Relaxed point defects in CuBSeS (Pna21)

Each is one defect in a periodic cell, named by the atoms that it adds and removes. Nearby atoms may have rearranged, and its site needn't be the most stable one. Unless it was free, the lattice is the bulk crystal's, which may come from another functional.

One S vacancy (B16Cu16S15Se16, charge +2), loosely relaxed in r2SCAN:
63
Lattice="-5.8549 7.1933 5.8589 -5.8549 7.1933 -5.8589 -5.8549 -7.1933 5.8589" pbc="T T T"
S -5.228 4.63 -3.608
B -6.25 6.177 -3.085
Se -9.074 4.382 -1.015
Se -6.173 6.444 -0.968
S -9.386 1.061 -0.709
S -3.574 1.06 -0.664
S -6.458 2.556 -0.674
S -9.403 8.253 -0.65
B -11.276 0.948 -0.154
B -8.342 2.618 -0.228
B -2.547 2.601 -0.159
B -11.306 8.196 -0.183
B -5.457 1.019 -0.125
B -8.357 9.8 -0.119
Cu -11.272 11.605 0.033
Cu -5.41 4.439 0.054
Cu -8.321 6.374 0.052
Se -8.759 2.801 1.842
Se -11.3 0.676 1.937
Se -2.621 2.883 1.928
Se -11.331 7.896 1.938
Se -5.561 0.859 1.985
Se -8.426 9.992 1.974
S -5.204 -2.457 2.192
S -8.152 -1.105 2.243
S -2.285 -1.044 2.236
S -5.251 4.7 2.266
S -8.022 6.073 2.254
B -3.303 -2.579 2.745
B -9.194 -2.655 2.782
B -6.277 -0.929 2.766
B -6.188 6.31 2.788
Cu -6.618 2.921 2.885
B -8.346 4.374 2.948
Cu -9.172 0.744 3.006
Cu -3.35 0.839 2.967
B -12.65 6.814 2.956
Cu -9.182 7.921 2.988
Cu -12.086 9.935 2.967
Cu -12.477 2.275 3.051
Se -9.066 4.343 4.827
Se -12.101 6.496 4.85
Se -9.13 -2.865 4.868
Se -6.216 -0.734 4.864
Se -14.98 4.342 4.903
Se -6.168 6.437 4.877
S -6.505 -4.735 5.21
S -9.389 1.097 5.188
S -12.322 2.521 5.188
S -6.481 2.542 5.157
Cu -5.465 -2.878 5.323
B -11.262 0.989 5.727
B -8.354 2.628 5.736
Cu -8.374 -0.82 5.812
Cu -11.292 4.435 5.817
Cu -14.214 6.364 5.914
Cu -8.337 6.383 5.868
Se -11.314 0.842 7.83
Se -8.399 2.867 7.808
S -8.25 -1.103 8.019
B -9.269 -2.647 8.694
Cu -9.124 0.804 8.779
Cu -12.116 2.894 8.858

One S vacancy (B16Cu16S15Se16, charge -2), loosely relaxed in r2SCAN:
63
Lattice="-5.8549 7.1933 5.8589 -5.8549 7.1933 -5.8589 -5.8549 -7.1933 5.8589" pbc="T T T"
S -5.23 4.638 -3.643
B -6.261 6.199 -3.146
Se -9.247 4.3 -0.984
Se -6.197 6.421 -1.045
S -9.414 1.042 -0.696
S -3.549 1.038 -0.706
S -6.466 2.52 -0.739
S -9.384 8.229 -0.709
B -11.314 0.971 -0.158
B -5.457 0.977 -0.185
B -8.37 2.605 -0.202
B -2.466 2.569 -0.191
B -11.301 8.113 -0.2
B -8.364 9.781 -0.196
Cu -5.423 4.412 -0.022
Cu -8.354 6.283 -0.01
Cu -11.277 11.596 -0.005
Se -5.466 0.706 1.932
Se -11.459 0.794 1.933
Se -8.36 2.764 1.868
Se -2.524 2.858 1.922
Se -11.395 7.778 1.877
Se -8.461 9.996 1.917
Cu -10.817 5.219 2.064
S -5.238 -2.553 2.193
S -2.309 -1.116 2.206
S -5.273 4.622 2.205
S -8.021 6.08 2.211
S -8.169 -1.092 2.25
B -9.064 4.542 2.587
B -9.196 -2.645 2.748
B -6.207 6.231 2.713
B -3.341 -2.653 2.783
B -6.264 -1.006 2.781
B -12.48 5.975 2.773
Cu -9.282 0.818 2.88
Cu -3.309 0.822 2.92
Cu -6.253 2.701 2.935
Cu -9.226 7.913 2.923
Cu -12.1 9.881 2.89
Cu -12.278 3.802 3.129
Se -9.124 4.286 4.745
Se -9.116 -2.881 4.849
Se -14.988 4.33 4.837
Se -6.185 6.425 4.838
Se -6.118 -0.855 4.875
Se -12.097 6.449 4.856
S -9.379 1.049 5.12
S -12.338 2.526 5.095
S -6.452 2.491 5.149
S -6.455 -4.674 5.17
B -11.275 0.98 5.613
B -8.351 2.612 5.642
Cu -8.31 -0.848 5.826
Cu -11.252 4.424 5.804
Cu -8.372 6.286 5.819
Cu -14.215 6.361 5.9
Se -11.393 0.792 7.717
Se -8.413 2.838 7.769
S -8.407 -1.002 8.086
B -9.293 -2.634 8.561
Cu -9.314 0.934 8.811
Cu -12.156 2.783 8.814

One Se vacancy (B16Cu16S16Se15, charge +2), loosely relaxed in r2SCAN:
63
Lattice="-5.8549 7.1933 5.8589 -5.8549 7.1933 -5.8589 -5.8549 -7.1933 5.8589" pbc="T T T"
S -5.192 4.785 -3.686
S -8.121 6.077 -3.584
B -6.427 5.803 -2.808
Se -9.144 4.349 -1.015
Se -6.224 6.376 -0.915
S -3.529 1.044 -0.695
S -9.376 1.068 -0.69
S -6.464 2.532 -0.694
S -9.415 8.275 -0.677
B -5.429 0.976 -0.163
B -8.359 2.64 -0.201
B -2.547 2.596 -0.174
B -11.305 8.207 -0.159
B -8.368 9.792 -0.135
Cu -11.248 4.514 0.017
Cu -8.408 6.382 0.022
Cu -11.28 11.635 -0.033
Cu -5.392 4.37 0.076
Se -5.479 0.742 1.941
Se -8.584 2.808 1.902
Se -2.537 2.783 1.936
Se -11.397 8.019 1.95
Se -8.422 10.031 1.971
S -5.269 -2.546 2.236
S -8.175 -1.073 2.231
S -11.079 4.752 2.219
S -8.166 6.104 2.226
S -5.254 4.591 2.274
B -6.286 6.15 2.728
B -9.17 -2.625 2.804
B -3.408 -2.647 2.76
B -6.275 -0.975 2.758
B -9.205 4.595 2.767
B -12.144 6.269 2.78
Cu -6.427 2.699 2.926
Cu -9.228 8 2.934
Cu -12.148 10.107 2.929
Cu -8.978 0.83 3.043
Cu -3.319 0.771 2.966
Cu -12.218 3.099 3.093
Se -6.17 6.529 4.802
Se -9.128 -2.841 4.88
Se -6.218 -0.716 4.864
Se -14.965 4.328 4.875
Se -9.111 4.374 4.872
Se -12.054 6.447 4.875
B -5.374 -6.042 5.07
S -9.41 1.067 5.181
S -12.326 2.487 5.185
S -6.497 2.55 5.164
S -6.441 -4.582 5.257
B -11.274 0.976 5.698
B -8.381 2.632 5.702
Cu -8.353 -0.825 5.895
Cu -11.27 4.405 5.853
Cu -14.198 6.341 5.874
Cu -8.265 6.372 5.908
Se -11.368 0.703 7.769
Se -8.451 2.84 7.8
S -8.174 -1.094 8.106
B -9.188 -2.669 8.631
Cu -9.211 0.806 8.786
Cu -12.104 2.676 8.879

One Se vacancy (B16Cu16S16Se15, charge -2), loosely relaxed in r2SCAN:
63
Lattice="-5.8549 7.1933 5.8589 -5.8549 7.1933 -5.8589 -5.8549 -7.1933 5.8589" pbc="T T T"
S -5.21 4.706 -3.535
S -8.085 6.119 -3.522
B -6.227 6.301 -2.89
Se -9.079 4.365 -0.962
Se -6.177 6.402 -0.854
S -9.344 1.137 -0.711
S -3.486 1.071 -0.673
S -6.424 2.538 -0.652
S -9.373 8.26 -0.69
B -5.393 0.985 -0.15
B -2.428 2.636 -0.18
B -11.268 8.197 -0.163
B -8.317 9.794 -0.166
B -11.213 1.164 -0.111
B -8.322 2.631 -0.103
Cu -11.234 4.454 0.042
Cu -5.353 4.395 0.078
Cu -8.341 6.394 0.084
Cu -11.245 11.674 0.084
Cu -11.492 0.529 1.731
Se -5.504 0.759 1.947
Se -2.487 2.801 1.939
Se -8.426 10.02 1.926
Se -8.565 2.734 1.995
Se -11.347 7.945 1.952
S -5.213 -2.518 2.236
S -8.176 -1.048 2.266
S -5.205 4.622 2.286
S -11.06 4.651 2.264
S -8.121 6.09 2.285
B -6.299 -0.989 2.744
B -9.171 -2.601 2.758
B -3.324 -2.595 2.789
B -9.15 4.541 2.791
B -12.103 6.191 2.772
B -6.22 6.201 2.803
Cu -3.342 0.802 2.944
Cu -12.03 2.662 2.904
Cu -6.382 2.763 2.947
Cu -9.182 7.993 2.959
Cu -12.096 9.981 2.977
Se -9.088 -2.842 4.878
Se -6.169 -0.733 4.866
Se -14.934 4.342 4.88
Se -9.064 4.387 4.905
Se -12.033 6.437 4.879
Se -6.088 6.539 4.887
S -6.434 -4.58 5.084
S -9.386 1.097 5.124
S -12.277 2.474 5.152
S -6.443 2.553 5.196
B -11.217 0.953 5.732
B -8.364 2.608 5.708
Cu -8.335 -0.78 5.855
Cu -11.244 4.384 5.863
Cu -14.213 6.418 5.907
Cu -8.206 6.41 5.967
Se -11.306 0.739 7.822
Se -8.407 2.858 7.812
S -8.135 -1.101 8.088
B -9.157 -2.655 8.642
Cu -12.129 2.782 8.739
Cu -9.139 0.815 8.807

One B vacancy (B15Cu16S16Se16, charge -3), loosely relaxed in r2SCAN:
63
Lattice="-5.8549 7.1933 5.8589 -5.8549 7.1933 -5.8589 -5.8549 -7.1933 5.8589" pbc="T T T"
S -5.232 4.614 -3.635
B -6.317 6.098 -3.035
Se -6.123 6.448 -1.093
Se -9.12 4.365 -0.974
S -9.409 1.076 -0.677
S -3.554 1.089 -0.7
S -6.472 2.528 -0.675
S -9.364 8.309 -0.681
B -5.446 0.99 -0.173
B -8.378 2.617 -0.16
B -2.51 2.634 -0.16
B -11.237 8.195 -0.198
B -8.321 9.93 -0.231
B -11.304 0.971 -0.105
Cu -11.276 4.406 0.019
Cu -5.487 4.472 0.002
Cu -8.208 6.406 0.005
Cu -11.277 11.635 0.039
Se -5.51 0.734 1.929
Se -8.467 2.834 1.934
Se -2.59 2.852 1.935
Se -11.369 7.935 1.921
Se -8.438 10.062 1.935
Se -11.39 0.712 1.962
S -5.258 -2.572 2.247
S -8.172 -1.079 2.242
S -2.348 -1.111 2.236
S -11.109 4.659 2.238
S -5.262 4.677 2.251
S -8.16 6.115 2.252
B -9.212 -2.632 2.787
B -3.361 -2.644 2.775
B -6.275 -1.015 2.757
B -9.205 4.592 2.773
B -12.148 6.199 2.754
Cu -6.294 2.771 2.917
B -6.256 6.259 2.874
Cu -9.219 8.023 2.926
Cu -9.213 0.814 3.001
Cu -3.348 0.817 2.96
Cu -12.164 2.764 2.994
Cu -12.155 9.944 2.964
Se -6.143 -0.755 4.848
Se -15.05 4.429 4.84
Se -9.135 -2.822 4.891
Se -9.115 4.331 4.856
Se -12.032 6.436 4.862
Se -6.252 6.437 4.954
S -6.478 -4.673 5.185
S -9.282 1.119 5.194
S -12.411 2.566 5.188
S -6.378 2.563 5.154
B -8.261 2.552 5.617
Cu -8.308 -0.78 5.866
Cu -11.3 4.374 5.871
Cu -14.187 6.385 5.87
Cu -8.425 6.366 5.891
Se -11.414 0.657 7.798
Se -8.43 2.829 7.802
S -8.179 -1.055 8.09
B -9.235 -2.597 8.612
Cu -9.312 0.833 8.811
Cu -12.136 2.659 8.812

One interstitial S atom (B16Cu16S17Se16, charge -2), loosely relaxed in r2SCAN:
65
Lattice="-5.8549 7.1933 5.8589 -5.8549 7.1933 -5.8589 -5.8549 -7.1933 5.8589" pbc="T T T"
S -5.199 4.679 -3.587
B -6.234 6.268 -3.127
S -9.846 1.821 -1.203
Se -9.034 4.635 -1.071
Se -6.154 6.474 -1.017
S -6.526 2.475 -0.717
S -9.406 8.268 -0.699
S -3.539 1.109 -0.621
B -5.42 1.009 -0.162
B -11.345 1.095 -0.244
B -8.306 1.938 -0.152
B -8.394 9.766 -0.161
B -2.572 2.65 -0.057
B -11.278 8.205 -0.142
Cu -11.175 4.44 -0.024
Cu -5.577 4.379 0.084
Cu -8.28 6.499 0.056
Cu -11.276 11.635 0.06
S -8.355 0.447 0.729
Se -11.342 0.814 1.889
Se -11.382 7.982 1.939
Se -5.543 0.724 1.975
Se -2.606 2.855 2.02
Se -8.536 2.996 1.974
Se -8.433 9.909 1.977
S -2.244 -0.983 2.16
S -11.074 4.705 2.208
S -5.168 -2.501 2.289
S -5.273 4.673 2.283
S -8.168 6.204 2.263
S -8.055 -1.413 2.484
B -12.113 6.216 2.732
B -3.319 -2.429 2.82
B -9.198 4.678 2.815
B -6.282 6.248 2.769
B -9.166 -2.808 2.933
B -6.232 -1.054 2.909
Cu -9.14 0.805 2.931
Cu -3.401 0.799 2.94
Cu -12.119 2.816 2.937
Cu -6.386 2.757 2.903
Cu -12.175 10.013 2.936
Cu -9.248 7.994 3.032
Se -11.706 6.406 4.752
Se -6.139 6.484 4.847
Se -14.997 4.317 4.903
Se -9.144 4.378 4.913
Se -9.257 -2.874 5.008
Se -6.215 -0.726 4.956
S -9.365 1.099 5.142
S -6.443 2.557 5.149
S -6.613 -4.577 5.21
S -12.334 2.519 5.158
B -11.267 0.994 5.662
B -8.318 2.651 5.686
Cu -8.283 6.393 5.819
Cu -8.383 -0.818 5.905
Cu -11.326 4.358 5.971
Cu -13.542 5.669 6.016
Se -11.37 0.769 7.744
Se -8.431 2.932 7.755
S -8.172 -1.079 8.138
B -9.227 -2.606 8.665
Cu -9.166 0.81 8.658
Cu -12.105 2.808 8.831

One interstitial Se atom (B16Cu16S16Se17, charge -2), loosely relaxed in r2SCAN:
65
Lattice="-5.8549 7.1933 5.8589 -5.8549 7.1933 -5.8589 -5.8549 -7.1933 5.8589" pbc="T T T"
S -5.132 4.691 -3.623
S -8.111 6.084 -3.578
B -6.209 6.211 -3.11
Se -6.168 6.445 -1.029
Se -8.992 4.355 -0.937
S -6.465 2.46 -0.796
S -9.391 8.212 -0.678
S -3.522 1.099 -0.599
B -8.394 2.16 -0.475
B -11.38 1.023 -0.326
B -8.381 9.74 -0.169
B -5.413 0.996 -0.145
B -11.273 8.162 -0.131
B -2.551 2.649 -0.05
Cu -5.549 4.368 0.041
Cu -11.265 11.623 0.036
Cu -11.156 4.378 0.065
Cu -8.313 6.353 0.071
Se -8.439 0.735 0.844
Se -11.56 0.799 1.815
Se -11.364 7.96 1.944
Se -5.489 0.73 1.989
Se -2.582 2.819 2.031
Se -8.407 9.925 1.959
Se -8.395 3.262 2.153
S -5.249 4.659 2.249
S -5.145 -2.541 2.332
S -11.023 4.748 2.289
S -8.18 6.295 2.316
S -8.002 -1.368 2.416
B -6.292 6.234 2.75
B -12.106 6.217 2.761
B -9.101 -2.768 2.885
B -3.291 -2.63 2.858
B -6.195 -1.057 2.902
Cu -9.599 1.434 2.916
Cu -12.046 10.03 2.892
Cu -3.366 0.75 2.957
Cu -6.278 2.762 2.99
Cu -12.038 2.859 2.955
B -9.183 4.812 3.002
Cu -9.268 8.088 3.062
S -15.756 8.755 4.419
Se -11.783 6.406 4.804
Se -6.212 6.427 4.834
Se -14.991 4.3 4.89
Se -9.213 -2.869 4.972
Se -6.174 -0.783 4.966
Se -9.179 4.435 5.045
S -9.396 1.12 5.096
S -12.344 2.507 5.146
S -6.596 -4.596 5.196
S -6.437 2.526 5.187
B -11.29 0.975 5.63
B -8.334 2.662 5.688
Cu -8.388 -0.78 5.856
Cu -11.39 4.346 6.013
Cu -13.682 5.806 6.005
Cu -8.307 6.419 5.957
Se -11.392 0.739 7.68
Se -8.36 2.845 7.773
S -8.122 -1.168 8.087
Cu -9.148 0.681 8.399
B -9.216 -2.642 8.652
Cu -12.064 2.767 8.824

One interstitial B atom (B17Cu16S16Se16, charge +3), loosely relaxed in r2SCAN:
65
Lattice="-5.8549 7.1933 5.8589 -5.8549 7.1933 -5.8589 -5.8549 -7.1933 5.8589" pbc="T T T"
S -5.27 4.681 -3.629
B -6.29 6.237 -3.087
Se -9.133 4.308 -1.037
Se -6.23 6.427 -1.003
S -6.467 2.523 -0.798
S -9.402 0.987 -0.746
S -3.561 1.048 -0.673
S -9.41 8.215 -0.694
B -8.35 2.513 -0.432
B -5.46 0.992 -0.318
B -11.289 0.969 -0.168
B -2.516 2.606 -0.177
B -8.385 9.781 -0.166
B -11.249 8.025 -0.113
Cu -11.238 4.344 0.039
Cu -5.454 4.398 -0.045
Cu -8.365 6.32 0.021
Cu -11.312 11.588 0.012
Se -8.456 2.886 1.79
Se -5.645 0.745 1.932
Se -2.601 2.823 1.914
Se -8.465 10.026 1.932
Se -11.285 0.762 1.956
Se -11.33 7.879 1.956
S -5.212 4.737 2.144
S -5.253 -2.523 2.21
S -8.181 -1.114 2.226
S -2.341 -1.037 2.232
S -8.17 6.116 2.244
S -11.077 4.621 2.254
B -3.371 -2.595 2.744
B -7.073 1.903 2.748
B -9.245 -2.649 2.76
B -6.308 -1.06 2.805
B -12.129 6.169 2.759
B -6.279 6.255 2.756
Cu -12.159 9.941 2.804
Cu -9.008 0.896 2.91
Cu -3.448 0.86 2.938
Cu -12.163 2.74 2.931
B -9.214 4.637 2.853
Cu -9.197 8.01 2.973
Cu -5.864 3.29 3.632
Se -15.02 4.31 4.832
Se -12.068 6.41 4.847
Se -9.147 -2.865 4.851
Se -6.208 -0.848 4.891
Se -9.117 4.343 4.898
Se -6.212 6.433 4.861
S -12.363 2.506 5.148
S -6.475 -4.695 5.16
S -9.45 1.047 5.171
S -6.528 2.399 5.389
B -11.344 0.963 5.679
B -8.495 2.585 5.751
Cu -8.372 -0.844 5.853
Cu -11.309 4.382 5.857
Cu -14.201 6.306 5.862
Cu -8.35 6.372 5.884
Se -11.398 0.781 7.783
Se -8.51 2.833 7.805
S -8.14 -1.084 8.067
B -9.161 -2.614 8.569
Cu -9.246 0.759 8.757
Cu -12.173 2.795 8.802

S in place of one Cu atom (B16Cu15S17Se16, charge +1), loosely relaxed in r2SCAN:
64
Lattice="-5.8549 7.1933 5.8589 -5.8549 7.1933 -5.8589 -5.8549 -7.1933 5.8589" pbc="T T T"
S -5.229 4.663 -3.626
B -6.284 6.189 -3.097
Se -9.212 4.38 -0.988
Se -6.186 6.44 -1.003
S -9.42 1.077 -0.695
S -3.614 1.059 -0.705
S -6.513 2.569 -0.695
S -9.379 8.28 -0.705
B -11.301 0.876 -0.185
B -2.571 2.567 -0.199
B -8.405 2.656 -0.165
B -11.298 8.211 -0.208
B -8.339 9.818 -0.214
B -5.492 1.02 -0.144
Cu -5.398 4.424 -0.018
Cu -8.346 6.347 -0.011
Cu -11.23 11.579 0.02
S -11.481 3.808 0.681
Se -11.363 0.703 1.916
Se -5.533 0.794 1.943
Se -2.623 2.819 1.912
Se -11.371 8.01 1.926
Se -8.422 10.046 1.906
Se -8.458 2.863 1.952
S -5.256 -2.493 2.228
S -2.316 -1.077 2.241
S -5.224 4.681 2.205
S -8.124 6.142 2.237
S -8.173 -1.053 2.251
S -11.02 4.834 2.509
B -6.244 6.227 2.743
B -9.192 -2.61 2.755
B -3.365 -2.615 2.764
B -6.285 -0.931 2.789
Cu -12.108 2.834 2.754
B -9.083 4.605 2.849
B -12.177 6.36 2.825
Cu -9.224 0.841 2.947
Cu -3.379 0.804 2.934
Cu -6.304 2.818 2.934
Cu -9.22 8.017 2.926
Cu -12.153 9.999 2.945
Se -14.949 4.361 4.841
Se -9.089 -2.85 4.854
Se -6.109 -0.729 4.856
Se -9.093 4.349 4.916
Se -6.191 6.352 4.86
Se -12.1 6.494 4.912
S -6.57 -4.893 5.049
S -12.297 2.539 5.082
S -9.36 1.065 5.165
S -6.462 2.556 5.157
B -11.251 0.987 5.65
B -8.335 2.616 5.71
Cu -8.258 -0.822 5.838
Cu -11.276 4.43 5.871
Cu -14.245 6.392 5.903
Cu -8.361 6.398 5.878
Se -11.363 0.78 7.766
Se -8.445 2.845 7.811
S -8.16 -1.056 8.069
B -9.199 -2.597 8.605
Cu -9.225 0.819 8.799
Cu -12.131 2.809 8.77

S in place of one B atom (B15Cu16S17Se16, charge +1), loosely relaxed in r2SCAN:
64
Lattice="-5.8549 7.1933 5.8589 -5.8549 7.1933 -5.8589 -5.8549 -7.1933 5.8589" pbc="T T T"
S -5.255 4.634 -3.602
B -6.33 6.138 -3.099
Se -6.37 6.238 -1.052
Se -9.159 4.311 -1.004
S -3.554 1.074 -0.691
S -6.472 2.519 -0.694
S -9.387 8.318 -0.693
S -9.407 1.069 -0.643
B -5.434 0.993 -0.163
B -8.356 2.618 -0.159
B -2.534 2.612 -0.15
B -11.247 8.196 -0.181
B -8.514 9.939 -0.155
B -11.307 0.99 -0.112
Cu -5.429 4.397 0.01
Cu -8.432 6.354 0.047
Cu -11.289 4.396 0.058
Cu -11.305 11.681 0.071
Se -5.524 0.745 1.929
Se -2.654 2.84 1.939
Se -8.432 2.852 1.926
Se -11.362 7.932 1.924
Se -8.487 10.049 1.94
Se -11.355 0.733 2.005
S -5.246 -2.562 2.229
S -8.154 -1.103 2.23
S -2.345 -1.099 2.213
S -5.265 4.68 2.235
S -11.093 4.654 2.259
S -8.183 6.116 2.265
B -3.354 -2.654 2.747
B -6.264 -1 2.741
B -9.215 -2.618 2.787
B -9.208 4.562 2.774
B -12.114 6.203 2.773
B -6.316 6.18 2.83
Cu -9.144 0.812 2.901
Cu -3.375 0.795 2.944
Cu -12.217 2.765 2.897
Cu -6.285 2.774 2.931
Cu -9.226 8.014 2.948
Cu -12.161 9.926 2.945
Se -6.05 -0.762 4.82
Se -9.124 -2.836 4.88
Se -9.114 4.261 4.854
Se -15.081 4.477 4.865
Se -12.032 6.464 4.859
Se -6.265 6.454 4.937
S -8.893 0.942 5.082
S -12.577 2.864 5.089
S -6.494 -4.666 5.211
S -6.338 2.583 5.164
S -11.247 1.199 5.594
B -8.186 2.57 5.656
Cu -8.131 -0.961 5.907
Cu -11.24 4.493 5.874
Cu -8.432 6.327 5.858
Cu -14.165 6.399 5.878
Se -8.441 2.799 7.776
Se -11.352 0.739 8.047
S -8.145 -1.089 8.113
B -9.234 -2.6 8.633
Cu -12.201 2.776 8.843
Cu -9.167 0.788 8.871

Se in place of one Cu atom (B16Cu15S16Se17, charge +1), loosely relaxed in r2SCAN:
64
Lattice="-5.8549 7.1933 5.8589 -5.8549 7.1933 -5.8589 -5.8549 -7.1933 5.8589" pbc="T T T"
S -5.234 4.66 -3.621
B -6.283 6.188 -3.096
Se -9.185 4.388 -0.978
Se -6.188 6.44 -1.003
S -9.421 1.071 -0.694
S -3.631 1.056 -0.705
S -6.517 2.569 -0.691
S -9.381 8.291 -0.704
B -11.302 0.841 -0.19
B -2.591 2.562 -0.212
B -11.296 8.231 -0.208
B -8.337 9.82 -0.205
B -5.5 1.02 -0.137
B -8.395 2.638 -0.144
Cu -5.392 4.425 -0.027
Cu -8.343 6.374 0.005
Cu -11.219 11.573 0.03
Se -11.429 3.802 0.519
Se -11.374 0.706 1.911
Se -5.525 0.803 1.944
Se -2.587 2.831 1.901
Se -11.369 8.017 1.929
Se -8.442 10.046 1.903
Se -8.448 2.866 1.969
S -5.264 -2.486 2.231
S -2.321 -1.073 2.247
S -5.214 4.673 2.195
S -8.125 6.14 2.244
S -8.18 -1.046 2.253
S -11.026 4.832 2.549
B -3.382 -2.605 2.747
B -6.242 6.209 2.747
B -9.196 -2.607 2.755
B -6.29 -0.915 2.78
Cu -12.103 2.818 2.816
B -12.168 6.362 2.835
Cu -3.367 0.819 2.935
Cu -6.294 2.822 2.938
B -9.096 4.614 2.865
Cu -9.221 8.015 2.929
Cu -9.234 0.851 2.953
Cu -12.166 10.001 2.95
Se -9.078 -2.847 4.849
Se -6.12 -0.69 4.84
Se -14.944 4.358 4.836
Se -9.09 4.352 4.932
Se -6.19 6.318 4.861
Se -12.112 6.502 4.922
S -6.608 -4.974 4.976
S -12.294 2.534 5.115
S -9.361 1.066 5.172
S -6.462 2.57 5.161
B -11.253 0.981 5.665
B -8.333 2.618 5.718
Cu -8.255 -0.816 5.848
Cu -11.275 4.442 5.87
Cu -14.253 6.385 5.906
Cu -8.36 6.405 5.881
Se -11.354 0.757 7.769
Se -8.456 2.848 7.819
S -8.153 -1.051 8.076
B -9.19 -2.597 8.601
Cu -12.138 2.803 8.709
Cu -9.225 0.817 8.806

Se in place of one B atom (B15Cu16S16Se17, charge +1), loosely relaxed in r2SCAN:
64
Lattice="-5.8549 7.1933 5.8589 -5.8549 7.1933 -5.8589 -5.8549 -7.1933 5.8589" pbc="T T T"
S -5.259 4.636 -3.604
B -6.345 6.131 -3.103
Se -9.155 4.312 -0.998
Se -6.409 6.215 -1.046
S -3.563 1.074 -0.689
S -6.479 2.517 -0.694
S -9.384 8.356 -0.693
S -9.418 1.071 -0.646
B -5.442 0.993 -0.164
B -8.361 2.613 -0.155
B -11.234 8.213 -0.181
B -8.528 9.985 -0.158
B -11.315 0.984 -0.119
B -2.544 2.608 -0.146
Cu -5.437 4.386 0.014
Cu -11.299 4.373 0.074
Cu -8.47 6.383 0.062
Cu -11.306 11.715 0.074
Se -5.529 0.743 1.924
Se -8.438 2.849 1.927
Se -2.662 2.843 1.939
Se -11.361 7.939 1.924
Se -8.499 10.057 1.941
Se -11.376 0.73 2.011
S -5.25 -2.567 2.232
S -8.154 -1.101 2.24
S -2.362 -1.101 2.213
S -5.269 4.684 2.233
S -11.095 4.656 2.267
S -8.197 6.116 2.271
B -3.36 -2.659 2.749
B -6.261 -1.002 2.743
B -9.219 -2.614 2.793
B -9.214 4.558 2.781
B -12.114 6.211 2.78
B -6.324 6.178 2.822
Cu -9.162 0.811 2.898
Cu -3.38 0.802 2.949
Cu -12.228 2.773 2.898
Cu -6.286 2.774 2.933
Cu -9.23 8.023 2.951
Cu -12.162 9.931 2.951
Se -5.967 -0.769 4.808
Se -9.133 -2.839 4.882
Se -9.123 4.234 4.858
Se -15.104 4.521 4.859
Se -12.036 6.464 4.865
Se -6.293 6.463 4.934
S -8.767 0.89 5.085
S -12.615 2.911 5.086
S -6.5 -4.672 5.209
S -6.315 2.606 5.17
Se -11.113 1.141 5.488
B -8.149 2.563 5.658
Cu -8.026 -1.05 5.911
Cu -11.243 4.497 5.883
Cu -8.46 6.312 5.859
Cu -14.165 6.42 5.894
Se -8.439 2.794 7.776
Se -11.368 0.735 8.04
S -8.141 -1.086 8.11
B -9.238 -2.591 8.633
Cu -12.212 2.773 8.841
Cu -9.181 0.785 8.862

B in place of one Cu atom (B17Cu15S16Se16, charge +2), loosely relaxed in r2SCAN:
64
Lattice="-5.8549 7.1933 5.8589 -5.8549 7.1933 -5.8589 -5.8549 -7.1933 5.8589" pbc="T T T"
S -5.258 4.666 -3.641
B -6.288 6.2 -3.104
Se -6.211 6.43 -1
Se -9.256 4.353 -0.882
S -9.348 1.057 -0.671
S -3.495 1.118 -0.665
S -6.481 2.55 -0.689
S -9.399 8.253 -0.674
B -5.419 0.992 -0.182
B -8.368 9.822 -0.152
B -11.191 1.024 -0.114
B -8.355 2.578 -0.091
B -2.525 2.735 -0.115
B -11.245 8.123 -0.077
B -11.177 4.426 -0.019
Cu -8.338 6.374 0.013
Cu -11.323 11.579 -0.008
Cu -5.447 4.43 0.053
Se -5.525 0.7 1.943
Se -11.373 0.766 1.955
Se -8.405 2.791 1.967
Se -2.611 2.875 1.963
S -11.106 4.633 2.014
Se -11.355 7.957 1.976
Se -8.443 10.032 1.954
S -5.265 -2.577 2.172
S -8.161 6.125 2.234
S -8.164 -1.085 2.259
S -2.349 -1.063 2.262
S -5.255 4.681 2.27
B -3.416 -2.593 2.684
B -6.286 -1.074 2.716
B -9.138 4.543 2.691
B -12.19 6.242 2.691
B -9.225 -2.628 2.758
B -6.272 6.237 2.782
Cu -12.158 2.799 2.931
Cu -12.185 9.994 2.95
Cu -9.23 0.787 2.968
Cu -3.393 0.84 2.963
Cu -6.241 2.754 2.97
Cu -9.198 8.012 2.983
Se -9.105 4.351 4.8
Se -12.02 6.429 4.795
Se -9.169 -2.805 4.868
Se -15.004 4.36 4.89
Se -6.196 6.533 4.885
Se -6.157 -0.948 4.963
S -6.345 -4.459 5.236
S -9.416 1.057 5.178
S -6.486 2.41 5.17
S -12.34 2.526 5.15
B -11.314 0.978 5.694
B -8.386 2.595 5.672
Cu -11.262 4.409 5.789
Cu -8.356 -0.816 5.879
Cu -14.14 6.342 5.886
Cu -8.348 6.37 5.885
Se -11.388 0.77 7.8
Se -8.463 2.864 7.796
S -8.208 -1.042 8.097
B -9.221 -2.591 8.65
Cu -9.242 0.86 8.816
Cu -12.15 2.774 8.856
